Relaxed surfaces of N27Hf11Sc15 (P3m1)

Miller indices refer to the conventional cell with roughly a = 3.2 Å, c = 68.4 Å. A slab's termination, or an adsorbate's site, needn't be the most stable one. Unless it was free, the lattice is the bulk crystal's, which may come from another functional.

A (0001) slab (11 Hf, 27 N and 15 Sc atoms), relaxed in r2SCAN+rVV10 with the first 45 atoms held:
53
Lattice="3.205 0 0 -1.6025 2.7756 0 0 0 81.5784" pbc="T T F"
N 0 1.85 12.27
Sc 1.603 0.925 13.648
N 0 0 14.892
Sc 0 1.85 16.165
N 1.603 0.925 17.519
Hf 0 0 18.779
N 0 1.85 20.038
Sc 1.603 0.925 21.398
N 0 0 22.657
Sc 0 1.85 23.92
N 1.603 0.925 25.275
Hf 0 0 26.536
N 0 1.85 27.797
Sc 1.603 0.925 29.15
N 0 0 30.415
Sc 0 1.85 31.674
N 1.603 0.925 33.032
Hf 0 0 34.293
N 0 1.85 35.552
Sc 1.603 0.925 36.909
N 0 0 38.171
Sc 0 1.85 39.432
N 1.603 0.925 40.788
Hf 0 0 42.049
N 0 1.85 43.309
Sc 1.603 0.925 44.665
N 0 0 45.927
Sc 0 1.85 47.189
N 1.603 0.925 48.544
Hf 0 0 49.804
N 0 1.85 51.067
Sc 1.603 0.925 52.418
N 0 0 53.686
Sc 0 1.85 54.942
N 1.603 0.925 56.303
Hf 0 0 57.562
N 0 1.85 58.832
Sc 1.603 0.925 60.152
N 0 0 61.476
Hf 0 1.85 62.747
N 1.603 0.925 64.01
Sc 0 0 65.332
N 0 1.85 66.664
Hf 1.603 0.925 67.93
N 0 0 69.158
N 0 0 7.399
Hf 0 1.85 8.161
N 1.603 0.925 9.822
Hf 0 0 11.007
Sc 0 1.85 70.685
N 1.603 0.925 71.723
Hf 0 0 73.379
N 0 1.85 74.143

A (01-13) slab (44 Hf, 108 N and 60 Sc atoms), relaxed in r2SCAN+rVV10 with the first 83 atoms held:
212
Lattice="3.205 0 0 -1.6025 68.9466 0 0 0 25.9648" pbc="T T F"
N 0 41.919 10.899
N 1.603 65.268 10.854
N 1.603 18.484 10.954
Hf 0 56.241 11.02
Sc 0 9.33 11.135
Sc 1.603 32.762 11.081
N 1.603 47.135 11.196
N 1.603 0.616 11.264
N 0 23.699 11.251
Hf 1.603 61.498 11.313
Sc 1.603 14.636 11.422
Sc 0 38.068 11.367
N 1.603 28.91 11.549
N 0 52.355 11.493
N 0 5.463 11.606
Hf 0 66.983 11.577
Hf 0 19.848 11.72
Hf 1.603 43.281 11.665
N 0 34.219 11.835
N 1.603 57.606 11.786
N 1.603 10.785 11.89
Sc 1.603 25.06 12.018
Sc 0 48.493 11.963
Hf 0 1.332 12.109
N 1.603 39.432 12.133
N 0 62.828 12.083
N 0 15.997 12.188
Sc 0 30.368 12.304
Sc 1.603 53.777 12.252
Sc 1.603 6.943 12.358
N 0 44.647 12.431
N 1.603 67.825 12.407
N 1.603 21.211 12.486
Sc 0 59.031 12.545
Hf 1.603 35.583 12.602
Hf 0 12.148 12.657
N 1.603 49.956 12.717
N 1.603 3.172 12.817
N 0 26.52 12.772
Sc 1.603 64.406 12.823
Sc 0 40.797 12.899
Sc 1.603 17.363 12.954
N 0 55.203 13.011
N 0 8.29 13.126
N 1.603 31.733 13.07
Sc 0 22.666 13.241
Sc 1.603 46.099 13.186
N 1.603 60.465 13.302
N 1.603 13.509 13.423
N 0 36.945 13.368
Hf 1.603 27.883 13.538
Hf 0 51.317 13.483
Hf 0 4.406 13.599
N 0 65.603 13.609
N 0 18.82 13.709
N 1.603 42.254 13.654
Sc 0 33.097 13.836
Hf 1.603 56.576 13.776
Sc 1.603 9.665 13.891
N 0 0.952 14.019
N 1.603 24.034 14.007
N 0 47.47 13.951
Sc 1.603 38.403 14.122
Hf 0 61.833 14.068
Sc 0 14.971 14.177
N 1.603 52.69 14.248
N 0 29.246 14.305
Hf 1.603 67.318 14.333
N 1.603 5.798 14.361
Hf 0 43.616 14.42
Hf 1.603 20.183 14.475
N 0 57.942 14.541
N 0 11.12 14.646
N 1.603 34.554 14.591
Sc 1.603 48.829 14.718
Sc 0 25.395 14.773
N 1.603 63.164 14.838
Hf 1.603 1.667 14.864
N 1.603 16.333 14.944
N 0 39.767 14.889
Sc 0 54.112 15.007
Sc 0 7.278 15.113
Sc 1.603 30.703 15.059
N 0 54.682 7.771
N 0 7.824 7.925
N 1.602 31.278 7.881
Sc 1.603 45.459 7.902
Sc 0 22.023 7.954
Hf 0 50.651 8.106
N 1.602 59.941 8.057
N -0.008 1.291 8.153
N 1.603 13.077 8.228
Hf 1.603 27.247 8.159
N 0 36.517 8.174
Sc 0 32.434 8.283
Hf 1.603 55.799 8.283
N -0.001 64.927 8.32
Hf 0 3.338 8.422
Sc 1.603 8.976 8.355
N 0 18.269 8.426
N 1.603 41.704 8.37
N 0 46.718 8.512
N 1.602 23.285 8.568
Sc 1.603 37.684 8.603
Hf 0 61.067 8.577
Sc 0 14.246 8.658
N 1.603 4.618 8.758
N 0 28.42 8.817
N 1.603 51.909 8.771
Hf 1.602 66.087 8.815
Hf 1.603 19.333 8.915
Hf 0 42.766 8.86
N 0 57.222 9.145
Hf 1.596 0.511 9.194
N 1.603 33.88 9.25
Sc 1.603 48.126 9.217
N 0 10.43 9.31
Sc 0 24.689 9.262
Sc 0 6.622 9.401
Sc 1.602 30.137 9.438
Sc 0 53.434 9.397
N -0.001 67.481 9.397
N 1.602 62.412 9.473
N 1.602 15.632 9.605
N 0 39.069 9.551
Sc 1.603 58.656 9.628
Hf 1.603 11.801 9.722
Hf 0 35.238 9.669
N 1.603 44.393 9.747
N 0 20.958 9.802
N 0 49.615 9.94
N 1.603 26.199 9.99
Sc 1.603 40.367 9.998
Sc 0 63.862 10.006
Sc 0 16.933 10.052
N 1.603 54.866 10.245
N 0.001 2.898 10.356
N 1.603 7.875 10.411
N 0 31.369 10.398
Sc 1.602 22.301 10.538
Sc 0 45.736 10.485
N 0 60.112 10.559
N 1.603 36.603 10.731
N 0 13.164 10.781
Hf 0 27.576 10.807
Hf 1.603 50.978 10.753
Hf 1.603 4.106 10.907
N 1.603 44.919 15.142
N 0 21.485 15.197
Hf 0 35.93 15.338
Sc 1.603 59.429 15.282
N 0 68.186 15.269
Hf 1.603 12.498 15.389
N 0 50.339 15.43
N 1.602 26.892 15.467
Sc 0 64.73 15.473
Sc 1.603 41.157 15.602
N 0 3.433 15.653
Sc 0 17.723 15.656
N 1.603 55.544 15.763
N 1.603 8.649 15.91
N 0 32.056 15.879
Sc 1.603 23.075 16.125
N 1.603 37.289 16.143
Sc 0 46.512 16.071
N 0 60.856 16.067
N 1.602 65.838 16.104
N 0 13.854 16.196
N 0 42.503 16.344
N 1.603 19.07 16.399
Hf 0 28.149 16.449
Hf 1.602 51.589 16.411
Hf 1.602 4.878 16.491
N 1.603 47.837 16.545
Hf 0 57.004 16.517
Sc 0 10.072 16.62
N 0 24.398 16.595
Sc 1.603 33.505 16.58
Sc 1.603 15.327 16.92
Sc 0 38.757 16.865
N 0 53.132 16.949
Hf 1.603 62.368 16.884
N 0 6.303 17.028
N 1.602 29.678 17
N 1.603 1.215 17.11
Hf 1.603 44.109 17.223
N 1.603 58.368 17.232
Hf 0 20.675 17.278
N 0 34.94 17.316
Hf 0 68.104 17.319
N 1.603 11.52 17.378
Sc 1.602 25.746 17.549
Sc 0 49.185 17.496
N 0 63.712 17.536
N 0 16.739 17.626
N 1.603 40.173 17.573
Sc 1.602 54.405 17.6
Hf 0 2.53 17.652
Sc 1.602 7.589 17.748
N 1.603 21.761 17.739
Sc 0 30.919 17.674
N 0 45.196 17.683
N 1.602 50.385 17.936
Sc 0 59.714 17.893
Hf 0 12.788 18.037
N 0 26.944 17.978
Hf 1.603 36.224 17.983
Sc 1.603 65.318 17.985
N 1.603 3.781 18.141
Sc 1.603 17.99 18.243
Sc 0 41.421 18.187
N 1.603 67.364 18.346

A (01-12) slab (44 Hf, 108 N and 60 Sc atoms), relaxed in r2SCAN+rVV10 with the first 79 atoms held:
212
Lattice="3.205 0 0 0 68.6667 0 0 0 26.1943" pbc="T T F"
N 1.603 8.548 11.143
Hf 0 43.57 11.087
Sc 1.603 30.642 11.207
N 0 65.571 11.159
Sc 0 17.62 11.335
N 1.603 52.643 11.279
N 0 39.705 11.4
Hf 1.603 4.648 11.459
N 1.603 26.778 11.521
Hf 0 61.786 11.466
N 0 13.751 11.649
Sc 1.603 48.766 11.594
N 1.603 1.18 11.74
Hf 0 35.84 11.714
Sc 1.603 22.908 11.834
N 0 57.879 11.783
N 1.603 44.904 11.907
Sc 0 9.891 11.962
N 0 31.974 12.027
Hf 1.603 67.256 11.95
N 1.603 19.046 12.148
Sc 0 54.034 12.095
Sc 1.603 41.038 12.22
N 0 6.008 12.277
Hf 0 28.109 12.341
N 1.603 63.084 12.289
N 0 50.197 12.406
Sc 1.603 15.181 12.461
N 1.603 37.171 12.534
Hf 0 1.861 12.613
Sc 1.603 59.271 12.598
N 0 24.244 12.654
Sc 0 46.324 12.72
N 1.603 11.315 12.775
Sc 1.603 33.307 12.848
N 0 68.064 12.813
N 1.603 55.428 12.91
Hf 0 20.378 12.968
N 0 42.464 13.033
Sc 1.603 7.458 13.088
Sc 0 64.631 13.092
N 1.603 29.44 13.161
Hf 1.603 51.526 13.226
N 0 16.511 13.282
Sc 0 38.597 13.347
N 1.603 3.671 13.395
N 0 60.674 13.413
Sc 1.603 25.574 13.475
N 1.603 47.664 13.54
Hf 0 12.646 13.595
N 0 34.733 13.66
Hf 0 56.769 13.729
N 1.603 21.709 13.788
N 0 8.772 13.909
Hf 1.603 43.794 13.853
N 1.603 65.795 13.925
Sc 0 30.866 13.974
N 0 52.868 14.046
Sc 1.603 17.845 14.102
Hf 0 4.873 14.226
N 1.603 39.929 14.167
Hf 1.603 62.01 14.232
N 0 27.002 14.287
N 1.603 13.975 14.415
Sc 0 48.99 14.36
N 0 1.404 14.507
Hf 1.603 36.064 14.48
N 1.603 58.103 14.549
Sc 0 23.133 14.601
Sc 1.603 10.116 14.729
N 0 45.128 14.673
Hf 0 67.48 14.717
N 1.603 32.199 14.794
N 0 19.27 14.914
Sc 1.603 54.258 14.861
N 1.603 6.233 15.043
Sc 0 41.262 14.987
Hf 1.603 28.333 15.107
N 0 63.309 15.055
Sc 1.603 6.987 7.806
N 0 42.178 7.799
Hf 1.603 51.115 7.847
Sc 0 38.175 8.03
N 0 16.254 8.075
Sc 1.603 25.2 8.134
Hf 0 12.22 8.198
N 0 60.38 8.178
N 1.603 3.007 8.288
Hf 1.603 43.292 8.345
N 1.603 47.328 8.295
Hf 0 56.326 8.326
N 0 0.371 8.36
N 0 8.206 8.429
N 0 34.356 8.401
Sc 1.603 17.379 8.519
N 0 52.382 8.55
N 1.603 65.677 8.498
N 1.603 21.448 8.566
Sc 0 30.463 8.601
N 1.603 39.342 8.698
Sc 0 48.407 8.704
Hf 1.603 61.53 8.731
Hf 0 4.071 8.758
N 0 26.537 8.825
N 1.603 13.372 8.902
Hf 1.603 35.453 8.879
Hf 0 67.006 8.89
Sc 0 22.542 9.05
N 1.603 57.548 9.042
Sc 1.603 9.621 9.187
Hf 1.603 1.105 9.336
N 1.603 31.62 9.323
Sc 0 40.84 9.336
N 0 44.615 9.291
Sc 1.603 53.795 9.332
N 1.603 5.858 9.52
N 0 18.816 9.546
Sc 0 15.051 9.594
Hf 1.603 27.829 9.569
N 1.603 50.094 9.617
N 0 62.815 9.647
Sc 0 59.082 9.702
N 0 36.999 9.829
Sc 1.603 46.107 9.835
N 1.603 24.13 9.892
N 0 11.088 9.979
Hf 1.603 20.111 10.033
Sc 0 33.085 10.005
N 1.603 67.736 10.03
N 0 55.223 10.126
Sc 1.603 64.47 10.17
N 1.603 42.23 10.275
Sc 0 7.173 10.381
N 0 29.227 10.415
Hf 0 51.32 10.499
N 1.603 16.263 10.59
Sc 1.603 38.363 10.622
N 1.603 60.429 10.657
N 0 3.54 10.752
Sc 0 25.331 10.755
Hf 1.603 12.438 10.854
N 1.603 34.517 10.915
N 0 47.474 10.861
Hf 1.603 56.539 10.983
N 0 21.517 11.11
N 1.603 50.41 15.103
Sc 0 15.38 15.199
N 1.603 24.431 15.333
N 0 37.388 15.28
Sc 1.603 46.575 15.444
Sc 0 59.518 15.355
N 0 11.576 15.482
Hf 1.603 1.765 15.616
Sc 0 33.54 15.571
N 0 55.686 15.639
Hf 1.603 20.593 15.701
N 1.603 42.677 15.779
Sc 1.603 64.859 15.767
N 1.603 68.303 15.826
N 0 29.674 15.919
Sc 0 7.74 15.984
N 1.603 16.709 16.082
Sc 1.603 38.818 16.189
Hf 0 51.771 16.156
N 1.603 60.926 16.185
N 0 47.787 16.304
N 0 3.575 16.403
Sc 0 25.797 16.357
N 1.603 34.906 16.366
N 1.603 9.052 16.509
Hf 1.603 12.788 16.517
N 0 65.952 16.513
N 0 21.819 16.576
Hf 0 44.076 16.622
N 1.603 53.119 16.658
Hf 1.603 56.95 16.657
Sc 0 18.108 16.847
N 1.603 27.288 16.903
Sc 1.603 31.063 16.858
N 0 40.285 16.872
Hf 0 62.383 17.048
Hf 1.603 5.317 17.11
N 0 14.29 17.116
Sc 1.603 49.357 17.165
Hf 0 36.45 17.316
N 0 58.443 17.251
N 1.603 45.37 17.368
Sc 0 10.347 17.52
Sc 1.603 23.499 17.484
N 0 32.562 17.497
N 0 6.382 17.584
N 1.603 19.522 17.638
Sc 1.603 41.44 17.592
N 0 50.472 17.637
Sc 0 54.504 17.66
Sc 1.603 15.506 17.832
Hf 0 28.612 17.849
N 1.603 37.549 17.793
N 1.603 63.702 17.782
N 1.603 1.445 17.924
N 0 24.576 17.899
Hf 1.603 67.927 17.875
N 1.603 11.529 17.998
Sc 1.603 59.717 17.971
Sc 0 46.698 18.066
N 1.603 55.658 18.13
Hf 0 2.695 18.202
Sc 1.603 33.728 18.164
Hf 0 20.793 18.348
Sc 0 65.189 18.341
N 1.603 29.725 18.396
N 0 67.215 18.897
